Relaxed structures from a DFT study of these cases:
- an N vacancy with added H near the interface of pseudomorphic Al0.25Ga0.75N on GaN(0001)
- an N vacancy near the interface of pseudomorphic Al0.25Ga0.75N on GaN(0001)

They can include metastable forms and reference structures, such as a clean host or a free molecule. Learned potentials proposed many of the starting structures, and made any amorphous part.

A periodic cell (Al20Ga140HN159, charge +2), relaxed in r2SCAN:
320
Lattice="12.7344 0 0 0 11.0283 0 0 0 25.7721" pbc="T T T"
N 0 1.844 0.716
N 3.184 1.842 0.671
N 6.367 1.843 0.715
N 9.55 1.841 0.67
N 1.59 4.598 0.718
N 4.777 4.597 0.716
N 7.957 4.597 0.715
N 11.144 4.598 0.717
N 0 7.356 0.673
N 3.184 7.357 0.717
N 6.367 7.356 0.669
N 9.551 7.357 0.715
N 1.593 10.112 0.716
N 4.774 10.112 0.714
N 7.96 10.112 0.714
N 11.141 10.112 0.716
Ga 1.597 0.927 1.33
Ga 4.771 0.925 1.331
Ga 7.963 0.925 1.331
Ga 11.136 0.927 1.33
Ga -0.001 3.679 1.343
Ga 3.185 3.674 1.331
Ga 6.368 3.679 1.343
Ga 9.549 3.673 1.331
Ga 1.587 6.44 1.332
Ga 4.782 6.439 1.329
Ga 7.953 6.439 1.33
Ga 11.146 6.44 1.331
Ga 0 9.189 1.331
Ga 3.185 9.195 1.341
Ga 6.367 9.188 1.331
Ga 9.549 9.194 1.341
N 1.594 0.928 3.294
N 4.774 0.925 3.294
N 7.96 0.926 3.293
N 11.14 0.928 3.293
N -0.001 3.681 3.305
N 3.185 3.679 3.297
N 6.368 3.681 3.301
N 9.549 3.679 3.294
N 1.591 6.44 3.3
N 4.78 6.439 3.293
N 7.957 6.439 3.292
N 11.144 6.44 3.297
N 0 9.196 3.297
N 3.186 9.197 3.299
N 6.367 9.194 3.293
N 9.549 9.196 3.299
Ga -0.001 1.841 3.916
Ga 3.186 1.842 3.92
Ga 6.368 1.843 3.92
Ga 9.548 1.844 3.922
Ga 1.594 4.598 3.911
Ga 4.779 4.602 3.916
Ga 7.959 4.602 3.919
Ga 11.138 4.6 3.914
Ga 3.19 7.36 3.91
Ga 6.369 7.359 3.922
Ga 9.547 7.359 3.915
Ga 12.733 7.36 3.917
Ga 1.595 10.117 3.912
Ga 4.779 10.116 3.918
Ga 7.957 10.116 3.918
Ga 11.138 10.118 3.912
N 0 1.844 5.888
N 3.186 1.844 5.888
N 6.367 1.845 5.885
N 9.549 1.847 5.887
N 1.593 4.599 5.892
N 4.779 4.603 5.885
N 7.959 4.603 5.885
N 11.14 4.601 5.886
N 0 7.364 5.894
N 3.192 7.362 5.879
N 6.369 7.36 5.885
N 9.547 7.361 5.881
N 1.599 10.122 5.879
N 4.777 10.117 5.883
N 7.957 10.117 5.883
N 11.136 10.122 5.879
Ga 1.595 0.928 6.505
Ga 4.78 0.923 6.51
Ga 7.956 0.925 6.509
Ga 11.137 0.929 6.506
Ga 3.196 3.679 6.487
Ga 6.371 3.68 6.51
Ga 9.543 3.682 6.507
Ga 12.727 3.68 6.487
Ga 1.605 6.446 6.464
Ga 4.783 6.441 6.506
Ga 7.957 6.439 6.509
Ga 11.13 6.439 6.489
Ga -0.001 9.22 6.474
Ga 3.189 9.2 6.504
Ga 6.368 9.198 6.509
Ga 9.545 9.198 6.504
N 1.593 0.932 8.474
N 4.772 0.927 8.475
N 7.957 0.927 8.472
N 11.142 0.934 8.474
N 3.188 3.685 8.483
N 6.366 3.682 8.477
N 9.55 3.686 8.476
N 12.73 3.688 8.492
N 1.602 6.448 8.465
N 4.779 6.438 8.47
N 7.962 6.439 8.473
N 11.145 6.448 8.467
N 0.001 9.236 8.452
N 3.184 9.194 8.475
N 6.365 9.198 8.472
N 9.549 9.198 8.473
Ga 0.004 7.412 8.941
Ga 1.599 4.604 8.962
Ga 0.001 1.835 9.101
Ga 3.186 1.838 9.1
Ga 6.367 1.842 9.105
Ga 9.544 1.844 9.099
Ga 4.789 4.609 9.104
Ga 7.956 4.604 9.105
Ga 11.123 4.608 9.093
Ga 3.205 7.362 9.1
Ga 6.372 7.363 9.099
Ga 9.544 7.363 9.099
Ga 1.604 10.124 9.09
Ga 4.779 10.117 9.104
Ga 7.953 10.119 9.103
Ga 11.128 10.127 9.088
H 12.617 6.224 10.622
N 0.031 7.168 11.011
N 0.01 1.849 11.064
N 6.361 1.836 11.064
N 9.553 1.834 11.057
N 3.163 1.858 11.059
N 4.76 4.599 11.065
N 7.961 4.599 11.067
N 11.156 4.617 11.069
N 3.194 7.329 11.061
N 6.364 7.361 11.055
N 9.53 7.36 11.064
N 1.581 10.087 11.055
N 4.762 10.113 11.064
N 7.95 10.116 11.062
N 11.146 10.093 11.054
Ga 1.595 0.917 11.715
Ga 4.775 0.922 11.713
Ga 7.952 0.92 11.711
Ga 11.131 0.923 11.712
Ga 3.199 3.674 11.727
Ga 6.369 3.667 11.703
Ga 9.536 3.659 11.713
Ga 12.706 3.658 11.731
Ga 4.801 6.435 11.716
Ga 7.932 6.435 11.715
Ga 3.186 9.181 11.706
Ga 6.361 9.196 11.711
Ga 9.528 9.199 11.705
Ga 12.727 9.265 11.728
Ga 1.712 6.336 11.76
Ga 11.002 6.417 11.809
N 0.006 3.673 13.646
N 6.364 3.673 13.641
N 12.733 9.121 13.639
N 3.181 9.177 13.64
N 9.546 9.186 13.642
N 1.619 0.921 13.661
N 4.74 0.933 13.662
N 7.988 0.935 13.663
N 11.115 0.925 13.66
N 3.175 3.636 13.664
N 9.554 3.635 13.663
N 1.57 6.426 13.674
N 4.808 6.446 13.666
N 7.926 6.448 13.667
N 11.158 6.445 13.703
N 6.364 9.152 13.664
Ga 0.001 1.818 14.301
Al 3.182 1.823 14.282
Ga 6.365 1.834 14.295
Al 9.547 1.829 14.281
Ga 1.596 4.577 14.328
Ga 4.783 4.594 14.3
Ga 7.955 4.591 14.297
Ga 11.132 4.578 14.318
Al 0 7.332 14.286
Ga 3.201 7.349 14.309
Al 6.367 7.352 14.284
Ga 9.525 7.361 14.323
Ga 1.599 10.094 14.297
Ga 4.776 10.106 14.294
Ga 7.952 10.111 14.296
Ga 11.131 10.098 14.297
N 3.18 1.834 16.163
N 9.552 1.832 16.165
N -0.001 1.869 16.239
N 6.365 1.869 16.24
N 4.803 4.572 16.241
N 7.928 4.572 16.242
N 11.175 4.569 16.25
N 0.003 7.344 16.163
N 6.366 7.348 16.169
N 3.182 7.381 16.246
N 1.618 10.083 16.236
N 4.741 10.087 16.239
N 7.989 10.088 16.241
N 11.114 10.083 16.237
N 1.56 4.569 16.256
N 9.547 7.385 16.256
Ga 1.598 0.916 16.86
Ga 4.769 0.918 16.858
Ga 7.963 0.919 16.858
Ga 11.134 0.917 16.859
Ga 3.187 3.66 16.867
Al 6.367 3.67 16.853
Ga 9.546 3.66 16.864
Al 12.733 3.667 16.865
Ga 1.586 6.432 16.869
Ga 4.784 6.432 16.864
Ga 7.947 6.431 16.866
Ga 11.148 6.433 16.864
Ga -0.001 9.175 16.863
Al 3.183 9.186 16.855
Ga 6.365 9.179 16.859
Al 9.547 9.189 16.858
N -0.001 3.671 18.743
N 6.366 3.674 18.737
N 3.182 9.187 18.737
N 9.55 9.189 18.74
N 1.624 0.933 18.805
N 4.741 0.935 18.805
N 7.991 0.936 18.805
N 11.109 0.934 18.805
N 3.183 3.634 18.81
N 9.55 3.635 18.808
N 1.558 6.448 18.81
N 4.807 6.449 18.808
N 7.924 6.449 18.81
N 11.176 6.449 18.808
N -0.001 9.148 18.806
N 6.366 9.149 18.806
Ga -0.001 1.84 19.423
Al 3.183 1.833 19.419
Ga 6.366 1.842 19.419
Al 9.55 1.834 19.418
Ga 1.585 4.587 19.424
Ga 4.782 4.588 19.422
Ga 7.951 4.588 19.422
Ga 11.147 4.588 19.423
Al -0.001 7.349 19.422
Ga 3.184 7.357 19.422
Al 6.366 7.35 19.419
Ga 9.55 7.357 19.421
Ga 1.597 10.102 19.421
Ga 4.768 10.103 19.419
Ga 7.963 10.104 19.42
Ga 11.136 10.103 19.422
N 3.183 1.836 21.302
N 9.551 1.837 21.302
N 0 7.351 21.304
N 6.366 7.351 21.302
N 0 1.874 21.373
N 6.366 1.875 21.37
N 1.558 4.575 21.374
N 4.808 4.575 21.373
N 7.926 4.574 21.372
N 11.175 4.575 21.373
N 3.183 7.389 21.373
N 9.551 7.389 21.372
N 1.624 10.089 21.372
N 4.741 10.089 21.371
N 7.991 10.09 21.371
N 11.11 10.089 21.372
Ga 1.598 0.922 21.98
Ga 4.768 0.922 21.978
Ga 7.965 0.922 21.978
Ga 11.135 0.922 21.98
Al -0.001 3.675 21.98
Ga 3.183 3.667 21.98
Al 6.367 3.675 21.979
Ga 9.55 3.667 21.979
Ga 1.585 6.436 21.981
Ga 4.782 6.436 21.979
Ga 7.952 6.436 21.978
Ga 11.148 6.436 21.98
Ga -0.001 9.182 21.98
Al 3.183 9.19 21.979
Ga 6.366 9.182 21.978
Al 9.55 9.19 21.979
N 1.626 0.94 23.934
N 4.74 0.94 23.932
N 7.993 0.941 23.932
N 11.107 0.94 23.934
N 3.183 3.637 23.934
N 9.55 3.637 23.933
N -0.001 3.677 23.871
N 6.367 3.677 23.87
N 1.557 6.454 23.935
N 4.81 6.454 23.933
N 7.924 6.454 23.932
N 11.177 6.454 23.934
N 0 9.151 23.934
N 3.183 9.191 23.87
N 6.367 9.152 23.932
N 9.55 9.191 23.87
Ga -0.001 1.844 24.533
Al 3.184 1.839 24.542
Ga 6.367 1.843 24.532
Al 9.55 1.839 24.541
Ga 1.588 4.594 24.534
Ga 4.779 4.594 24.532
Ga 7.955 4.594 24.532
Ga 11.146 4.594 24.533
Al 0 7.354 24.543
Ga 3.184 7.358 24.533
Al 6.367 7.354 24.541
Ga 9.55 7.358 24.532
Ga 1.595 10.108 24.533
Ga 4.772 10.109 24.531
Ga 7.962 10.109 24.531
Ga 11.138 10.108 24.533

A periodic cell (Al20Ga140HN159, charge +1, net moment 1 μB), relaxed in r2SCAN:
320
Lattice="12.7344 0 0 0 11.0283 0 0 0 25.7721" pbc="T T T"
N 3.18 1.838 0.67
N 6.361 1.84 0.715
N 9.542 1.837 0.668
N 12.728 1.838 0.716
N 1.584 4.594 0.717
N 4.771 4.595 0.716
N 7.949 4.595 0.714
N 11.137 4.594 0.716
N 3.179 7.354 0.716
N 6.361 7.354 0.671
N 9.543 7.355 0.714
N 12.729 7.352 0.669
N 1.589 10.107 0.714
N 4.769 10.108 0.716
N 7.953 10.108 0.716
N 11.134 10.106 0.714
Ga 1.593 0.92 1.33
Ga 4.766 0.921 1.336
Ga 7.956 0.921 1.336
Ga 11.128 0.919 1.33
Ga 3.179 3.67 1.333
Ga 6.36 3.675 1.347
Ga 9.54 3.669 1.33
Ga 12.727 3.675 1.343
Ga 1.581 6.437 1.333
Ga 4.776 6.437 1.336
Ga 7.946 6.437 1.335
Ga 11.14 6.439 1.329
Ga 3.179 9.19 1.348
Ga 6.361 9.184 1.339
Ga 9.543 9.19 1.347
Ga 12.729 9.185 1.332
N 1.59 0.914 3.288
N 4.768 0.918 3.294
N 7.949 0.918 3.294
N 11.127 0.913 3.286
N 3.176 3.672 3.293
N 6.356 3.674 3.3
N 9.534 3.671 3.286
N 12.722 3.673 3.3
N 1.583 6.435 3.293
N 4.771 6.434 3.294
N 7.947 6.434 3.293
N 11.134 6.439 3.286
N 3.179 9.189 3.302
N 6.359 9.187 3.297
N 9.54 9.19 3.3
N 12.727 9.188 3.289
Ga 3.178 1.834 3.921
Ga 6.358 1.836 3.928
Ga 9.539 1.835 3.92
Ga 12.725 1.823 3.902
Ga 1.585 4.595 3.91
Ga 4.768 4.596 3.922
Ga 7.946 4.596 3.922
Ga 11.121 4.599 3.901
Ga 3.179 7.351 3.922
Ga 6.36 7.353 3.932
Ga 9.538 7.352 3.922
Ga 12.725 7.353 3.919
Ga 1.585 10.104 3.922
Ga 4.77 10.109 3.93
Ga 7.949 10.109 3.928
Ga 11.134 10.103 3.921
N 3.178 1.834 5.88
N 6.356 1.838 5.889
N 9.538 1.834 5.878
N 12.723 1.81 5.858
N 1.576 4.59 5.878
N 4.765 4.597 5.883
N 7.939 4.597 5.881
N 11.11 4.603 5.858
N 3.179 7.35 5.883
N 6.358 7.353 5.891
N 9.537 7.353 5.881
N 12.726 7.353 5.878
N 1.586 10.1 5.883
N 4.767 10.11 5.891
N 7.95 10.109 5.888
N 11.134 10.097 5.88
Ga 12.693 3.656 6.423
Ga 1.59 0.909 6.497
Ga 4.768 0.918 6.523
Ga 7.947 0.917 6.518
Ga 11.124 0.904 6.496
Ga 3.179 3.671 6.487
Ga 6.354 3.676 6.52
Ga 9.525 3.672 6.496
Ga 1.583 6.438 6.487
Ga 4.769 6.433 6.518
Ga 7.949 6.433 6.518
Ga 11.13 6.441 6.496
Ga 3.178 9.187 6.52
Ga 6.359 9.191 6.522
Ga 9.539 9.188 6.518
Ga 12.727 9.188 6.518
N 12.64 3.625 8.373
N 1.598 0.908 8.458
N 4.761 0.926 8.486
N 7.947 0.92 8.477
N 11.115 0.892 8.456
N 3.169 3.679 8.462
N 6.346 3.679 8.484
N 9.511 3.668 8.456
N 1.588 6.426 8.462
N 4.771 6.434 8.479
N 7.954 6.434 8.479
N 11.138 6.448 8.457
N 0 9.18 8.482
N 3.179 9.182 8.484
N 6.36 9.195 8.481
N 9.542 9.188 8.481
Ga 1.537 4.567 8.929
Ga 12.715 1.775 9.033
Ga 11.075 4.614 9.032
Ga 3.173 1.847 9.115
Ga 6.359 1.839 9.115
Ga 9.54 1.834 9.102
Ga 4.761 4.603 9.112
Ga 7.939 4.599 9.114
Ga 0.002 7.342 9.114
Ga 3.183 7.345 9.112
Ga 6.365 7.358 9.112
Ga 9.544 7.355 9.113
Ga 1.592 10.103 9.114
Ga 4.771 10.113 9.116
Ga 7.953 10.113 9.115
Ga 11.137 10.094 9.114
Ga 0.278 3.84 10.942
N 0.037 1.893 11.02
N 11.207 4.605 11.02
N 6.374 1.846 11.073
N 9.57 1.847 11.059
N 3.172 1.905 11.077
N 4.774 4.612 11.073
N 7.993 4.602 11.074
N 0.052 7.32 11.076
N 3.191 7.346 11.073
N 6.38 7.364 11.068
N 9.58 7.355 11.073
N 1.598 10.133 11.074
N 4.776 10.131 11.075
N 7.969 10.12 11.072
N 11.174 10.129 11.074
Ga 4.776 0.946 11.717
Ga 7.974 0.93 11.712
Ga 1.597 0.95 11.713
Ga 11.173 0.962 11.703
Ga 6.389 3.683 11.703
Ga 9.606 3.678 11.703
Ga 4.796 6.45 11.72
Ga 7.977 6.445 11.712
Ga 11.172 6.43 11.711
Ga 0.022 9.189 11.717
Ga 3.187 9.205 11.706
Ga 6.375 9.205 11.713
Ga 9.568 9.205 11.7
Ga 3.198 3.732 11.782
Ga 1.643 6.419 11.782
H 12.586 3.592 12.866
N 6.375 3.685 13.647
N 3.192 9.196 13.65
N 9.559 9.201 13.645
N 1.625 0.945 13.675
N 4.747 0.948 13.674
N 11.129 0.95 13.666
N 8.002 0.951 13.67
N 3.196 3.646 13.722
N 9.57 3.653 13.666
N 1.57 6.464 13.722
N 4.816 6.46 13.678
N 7.937 6.46 13.671
N 11.182 6.454 13.673
N 0.008 9.157 13.674
N 6.375 9.166 13.671
N 12.726 3.674 13.866
Al 3.189 1.833 14.301
Ga 6.376 1.847 14.295
Al 9.562 1.848 14.281
Ga 1.633 4.622 14.348
Ga 4.802 4.611 14.315
Ga 7.966 4.604 14.29
Ga 3.208 7.37 14.317
Al 6.379 7.364 14.282
Ga 9.554 7.367 14.293
Al 12.731 7.364 14.301
Ga 1.601 10.109 14.298
Ga 4.785 10.119 14.295
Ga 7.967 10.121 14.292
Ga 11.147 10.114 14.29
Ga 0.008 1.782 14.363
Ga 11.097 4.635 14.362
N 3.185 1.84 16.187
N 9.559 1.846 16.173
N 6.372 1.881 16.247
N 7.933 4.582 16.244
N 0 7.358 16.186
N 6.373 7.359 16.172
N 9.555 7.395 16.246
N 4.749 10.098 16.247
N 7.995 10.099 16.244
N 11.115 10.098 16.245
N 0.005 1.867 16.291
N 1.565 4.583 16.28
N 4.813 4.585 16.26
N 11.167 4.59 16.29
N 3.191 7.394 16.261
N 1.628 10.095 16.25
Ga 1.609 0.919 16.883
Ga 4.777 0.927 16.863
Ga 7.97 0.929 16.857
Ga 11.131 0.921 16.877
Al 0 3.68 16.879
Ga 3.192 3.671 16.875
Al 6.374 3.681 16.858
Ga 9.544 3.671 16.877
Ga 1.589 6.449 16.875
Ga 4.791 6.445 16.868
Ga 7.957 6.442 16.858
Ga 11.147 6.453 16.882
Ga 0.002 9.192 16.865
Al 3.19 9.198 16.86
Ga 6.373 9.19 16.857
Al 9.553 9.197 16.852
N 6.37 3.68 18.744
N 3.185 9.196 18.746
N 9.552 9.195 18.74
N 1.629 0.94 18.828
N 4.745 0.942 18.814
N 7.994 0.943 18.809
N 11.107 0.94 18.823
N 3.187 3.641 18.822
N 9.549 3.64 18.823
N 0 3.68 18.76
N 1.56 6.459 18.822
N 4.811 6.457 18.817
N 7.928 6.456 18.81
N 11.175 6.46 18.826
N 0.001 9.158 18.816
N 6.369 9.157 18.809
Ga 0 1.846 19.43
Al 3.188 1.841 19.427
Ga 6.37 1.849 19.422
Al 9.549 1.841 19.427
Ga 1.589 4.596 19.429
Ga 4.785 4.596 19.425
Ga 7.952 4.598 19.426
Ga 11.147 4.597 19.429
Al 0.001 7.359 19.427
Ga 3.187 7.365 19.426
Al 6.37 7.357 19.419
Ga 9.548 7.366 19.425
Ga 1.6 10.107 19.429
Ga 4.773 10.11 19.422
Ga 7.966 10.111 19.419
Ga 11.136 10.107 19.426
N 3.184 1.841 21.311
N 9.549 1.84 21.31
N 0 7.356 21.311
N 6.367 7.356 21.305
N -0.001 1.878 21.381
N 6.367 1.879 21.375
N 1.558 4.579 21.381
N 4.808 4.58 21.377
N 7.924 4.58 21.378
N 11.173 4.579 21.381
N 3.184 7.393 21.378
N 9.548 7.394 21.377
N 1.624 10.092 21.38
N 4.742 10.093 21.375
N 7.991 10.094 21.373
N 11.108 10.092 21.378
Ga 1.598 0.925 21.983
Ga 4.769 0.925 21.982
Ga 7.963 0.925 21.981
Ga 11.134 0.925 21.983
Ga 3.183 3.672 21.983
Al 6.366 3.678 21.982
Ga 9.548 3.671 21.983
Al 12.733 3.679 21.984
Ga 1.585 6.44 21.983
Ga 4.782 6.44 21.981
Ga 7.95 6.44 21.982
Ga 11.147 6.441 21.982
Al 3.184 9.193 21.983
Ga 6.366 9.186 21.98
Al 9.548 9.193 21.982
Ga 12.733 9.185 21.984
N 1.624 0.94 23.937
N 4.738 0.94 23.935
N 7.989 0.94 23.934
N 11.104 0.94 23.936
N 3.18 3.638 23.937
N 9.546 3.637 23.936
N 6.363 3.677 23.872
N 12.73 3.678 23.874
N 1.554 6.455 23.937
N 4.807 6.455 23.935
N 7.92 6.455 23.935
N 11.173 6.455 23.936
N 3.181 9.191 23.873
N 6.364 9.152 23.934
N 9.546 9.192 23.872
N 12.731 9.152 23.936
Al 3.181 1.839 24.544
Ga 6.363 1.844 24.536
Al 9.545 1.839 24.543
Ga 12.73 1.843 24.535
Ga 1.585 4.594 24.536
Ga 4.776 4.595 24.536
Ga 7.95 4.595 24.535
Ga 11.142 4.594 24.535
Ga 3.181 7.358 24.536
Al 6.363 7.354 24.545
Ga 9.546 7.359 24.534
Al 12.731 7.354 24.544
Ga 1.593 10.107 24.535
Ga 4.769 10.108 24.536
Ga 7.958 10.108 24.536
Ga 11.134 10.107 24.534

A periodic cell (Al20Ga140HN159, charge +1, net moment 1 μB), relaxed in r2SCAN:
320
Lattice="12.7344 0 0 0 11.0283 0 0 0 25.7721" pbc="T T T"
N 3.182 1.829 0.672
N 6.366 1.831 0.716
N 9.549 1.829 0.67
N 12.732 1.831 0.718
N 1.589 4.585 0.718
N 4.775 4.585 0.717
N 7.956 4.585 0.716
N 11.142 4.585 0.718
N -0.001 7.342 0.672
N 3.182 7.343 0.717
N 6.366 7.342 0.671
N 9.55 7.344 0.717
N 1.592 10.098 0.717
N 4.772 10.098 0.716
N 7.96 10.099 0.715
N 11.14 10.098 0.716
Ga 1.595 0.911 1.335
Ga 4.77 0.912 1.335
Ga 7.963 0.912 1.335
Ga 11.135 0.911 1.335
Ga 3.182 3.661 1.337
Ga 6.366 3.667 1.348
Ga 9.549 3.66 1.337
Ga 12.732 3.666 1.349
Ga 1.585 6.426 1.338
Ga 4.779 6.427 1.338
Ga 7.953 6.426 1.338
Ga 11.147 6.427 1.339
Ga 3.182 9.178 1.348
Ga 6.367 9.174 1.335
Ga 9.549 9.18 1.349
Ga 12.732 9.173 1.337
N 1.593 0.901 3.295
N 4.775 0.903 3.295
N 7.961 0.904 3.293
N 11.138 0.901 3.294
N 3.183 3.658 3.299
N 6.366 3.662 3.302
N 9.549 3.658 3.296
N 12.732 3.661 3.306
N 1.59 6.416 3.3
N 4.776 6.419 3.299
N 7.958 6.418 3.297
N 11.146 6.419 3.299
N 3.183 9.17 3.303
N 6.37 9.171 3.293
N 9.551 9.174 3.303
N 12.733 9.167 3.297
Ga 3.184 1.819 3.925
Ga 6.37 1.823 3.923
Ga 9.55 1.822 3.93
Ga 12.731 1.817 3.918
Ga 1.592 4.578 3.926
Ga 4.775 4.58 3.927
Ga 7.959 4.58 3.929
Ga 11.137 4.581 3.926
Ga 0.002 7.333 3.937
Ga 3.183 7.333 3.932
Ga 6.369 7.335 3.93
Ga 9.551 7.335 3.929
Ga 1.59 10.088 3.922
Ga 4.778 10.089 3.92
Ga 7.959 10.094 3.925
Ga 11.143 10.09 3.927
N 3.185 1.81 5.888
N 6.372 1.822 5.882
N 9.552 1.818 5.888
N 12.73 1.811 5.878
N 1.591 4.568 5.895
N 4.773 4.575 5.891
N 7.957 4.574 5.889
N 11.138 4.576 5.888
N 0.009 7.322 5.902
N 3.18 7.325 5.898
N 6.37 7.329 5.889
N 9.555 7.33 5.889
N 1.59 10.079 5.88
N 4.779 10.08 5.877
N 7.963 10.09 5.885
N 11.146 10.082 5.888
Ga 1.584 0.886 6.496
Ga 4.789 0.888 6.495
Ga 7.96 0.898 6.516
Ga 11.138 0.891 6.513
Ga 3.187 3.648 6.501
Ga 12.723 3.646 6.494
Ga 6.366 3.657 6.521
Ga 9.546 3.655 6.519
Ga 1.596 6.402 6.53
Ga 4.779 6.414 6.52
Ga 7.964 6.411 6.52
Ga 11.143 6.412 6.524
Ga 0.001 9.163 6.522
Ga 3.186 9.17 6.512
Ga 6.374 9.168 6.513
Ga 9.551 9.168 6.519
N 4.797 0.88 8.448
N 1.579 0.878 8.452
N 7.96 0.901 8.475
N 11.137 0.885 8.473
N 3.187 3.626 8.485
N 12.711 3.631 8.468
N 6.355 3.661 8.487
N 9.545 3.656 8.48
N 1.607 6.369 8.526
N 4.779 6.415 8.48
N 7.969 6.409 8.478
N 11.153 6.41 8.486
N 0.005 9.148 8.484
N 3.187 9.17 8.472
N 6.38 9.166 8.47
N 9.553 9.165 8.48
Ga 3.191 1.763 9.028
Ga 6.369 1.818 9.104
Ga 9.551 1.816 9.105
Ga 12.728 1.789 9.094
Ga 1.578 4.507 9.059
Ga 4.765 4.583 9.116
Ga 7.954 4.576 9.117
Ga 11.131 4.576 9.107
Ga 0.011 7.314 9.127
Ga 3.198 7.34 9.116
Ga 6.382 7.333 9.102
Ga 9.557 7.329 9.116
Ga 1.591 10.075 9.107
Ga 4.792 10.078 9.1
Ga 7.965 10.092 9.11
Ga 11.146 10.077 9.111
N 3.207 1.597 10.976
N 6.368 1.84 11.063
N 9.557 1.831 11.06
N 12.73 1.792 11.053
N 4.706 4.627 11.074
N 7.942 4.58 11.076
N 11.168 4.582 11.068
N 0.042 7.312 11.088
N 9.575 7.33 11.075
N 3.235 7.426 11.065
N 6.409 7.35 11.057
N 1.586 10.084 11.067
N 4.822 10.083 11.058
N 7.974 10.11 11.069
N 11.153 10.085 11.07
H 3.329 2.553 11.29
Ga 1.558 0.87 11.717
Ga 4.849 0.853 11.719
Ga 7.968 0.921 11.709
Ga 11.125 0.894 11.713
Ga 0.002 3.617 11.671
Ga 6.317 3.676 11.706
Ga 9.543 3.662 11.711
Ga 7.979 6.419 11.716
Ga 11.165 6.42 11.728
Ga 4.818 6.495 11.713
Ga 0.002 9.174 11.723
Ga 3.21 9.237 11.709
Ga 6.401 9.177 11.715
Ga 9.557 9.175 11.704
Ga 2.891 4.405 11.809
Ga 1.666 6.559 11.812
N 0.008 3.703 13.616
N 3.134 3.705 13.635
N 6.348 3.693 13.645
N 9.55 9.2 13.649
N 1.617 0.954 13.656
N 4.74 0.96 13.658
N 7.986 0.951 13.666
N 11.109 0.953 13.666
N 9.546 3.652 13.666
N 4.806 6.479 13.672
N 7.927 6.46 13.671
N 11.174 6.466 13.681
N 3.187 9.221 13.652
N 6.368 9.169 13.672
N 12.729 9.177 13.678
N 1.549 6.521 13.759
Al 3.173 1.877 14.238
Ga 6.366 1.855 14.292
Al 9.546 1.85 14.278
Ga 12.732 1.855 14.286
Ga 1.555 4.642 14.347
Ga 4.768 4.621 14.29
Ga 7.95 4.606 14.29
Ga 11.133 4.61 14.287
Ga 3.201 7.395 14.329
Al 6.373 7.369 14.287
Ga 9.545 7.364 14.298
Al 12.709 7.392 14.318
Ga 1.591 10.126 14.302
Ga 4.779 10.131 14.301
Ga 7.96 10.123 14.294
Ga 11.135 10.126 14.298
N 3.179 1.868 16.138
N 6.363 1.889 16.24
N 9.546 1.851 16.167
N 12.73 1.895 16.235
N 4.796 4.594 16.239
N 7.921 4.589 16.241
N 11.17 4.589 16.239
N 6.364 7.367 16.174
N 9.546 7.4 16.248
N 12.72 7.376 16.198
N 1.62 10.111 16.249
N 4.742 10.111 16.248
N 7.987 10.105 16.245
N 11.106 10.109 16.247
N 1.546 4.6 16.273
N 3.186 7.411 16.269
Ga 1.598 0.947 16.847
Ga 4.761 0.946 16.847
Al 6.361 3.69 16.847
Ga 7.96 0.936 16.855
Ga 11.131 0.939 16.854
Ga 3.178 3.685 16.859
Ga 9.544 3.681 16.853
Al 12.721 3.69 16.863
Ga 7.949 6.448 16.858
Ga 11.138 6.448 16.866
Ga 1.578 6.466 16.871
Ga 4.782 6.452 16.865
Al 3.182 9.214 16.863
Ga 6.365 9.199 16.859
Al 9.546 9.203 16.853
Ga 12.728 9.208 16.869
N 6.361 3.687 18.735
N 12.726 3.685 18.746
N 3.18 9.204 18.746
N 9.547 9.2 18.741
N 7.987 0.948 18.806
N 11.106 0.949 18.806
N 1.622 0.953 18.801
N 4.735 0.952 18.801
N 3.178 3.649 18.808
N 9.545 3.648 18.805
N 1.555 6.465 18.818
N 4.805 6.461 18.814
N 7.921 6.461 18.809
N 11.17 6.46 18.815
N 6.363 9.162 18.81
N 12.73 9.166 18.817
Al 3.179 1.849 19.416
Al 9.546 1.848 19.414
Ga 6.362 1.855 19.414
Ga 12.73 1.853 19.419
Ga 1.58 4.602 19.42
Ga 4.777 4.601 19.42
Ga 7.948 4.6 19.417
Ga 11.141 4.6 19.424
Ga 3.181 7.371 19.422
Al 6.364 7.362 19.418
Ga 9.545 7.368 19.42
Al 12.728 7.363 19.421
Ga 1.594 10.121 19.421
Ga 4.767 10.12 19.418
Ga 7.961 10.116 19.418
Ga 11.131 10.117 19.421
N 3.18 1.842 21.302
N 9.547 1.842 21.301
N 6.364 7.356 21.304
N 12.73 7.357 21.306
N 6.363 1.88 21.369
N 12.731 1.879 21.373
N 1.555 4.58 21.374
N 4.804 4.58 21.373
N 7.922 4.579 21.371
N 11.171 4.579 21.376
N 3.181 7.395 21.375
N 9.547 7.394 21.374
N 1.622 10.096 21.374
N 4.74 10.096 21.372
N 7.989 10.094 21.372
N 11.105 10.095 21.374
Ga 1.595 0.927 21.981
Ga 4.766 0.927 21.978
Ga 7.962 0.926 21.976
Ga 11.132 0.927 21.979
Ga 3.18 3.672 21.98
Al 6.364 3.679 21.978
Ga 9.546 3.671 21.979
Al 12.731 3.679 21.98
Ga 1.582 6.441 21.979
Ga 4.779 6.44 21.979
Ga 7.949 6.439 21.979
Ga 11.145 6.44 21.98
Al 3.181 9.195 21.979
Ga 6.364 9.186 21.978
Al 9.547 9.193 21.98
Ga 12.731 9.187 21.979
N 1.624 0.937 23.935
N 4.738 0.937 23.933
N 7.991 0.937 23.932
N 11.105 0.936 23.934
N 3.181 3.633 23.934
N 9.548 3.633 23.934
N 6.364 3.673 23.87
N 12.732 3.673 23.872
N 1.555 6.45 23.934
N 4.808 6.45 23.934
N 7.922 6.45 23.934
N 11.175 6.45 23.935
N 6.365 9.147 23.933
N 12.732 9.147 23.934
N 3.181 9.188 23.871
N 9.548 9.187 23.871
Al 3.182 1.835 24.545
Ga 6.365 1.839 24.534
Al 9.548 1.835 24.543
Ga 12.732 1.839 24.536
Ga 1.585 4.59 24.536
Ga 4.777 4.59 24.535
Ga 7.953 4.59 24.535
Ga 11.143 4.59 24.536
Al 6.365 7.348 24.544
Al 12.732 7.348 24.544
Ga 3.181 7.353 24.535
Ga 9.548 7.353 24.536
Ga 1.593 10.103 24.535
Ga 4.769 10.104 24.535
Ga 7.96 10.104 24.534
Ga 11.136 10.103 24.535
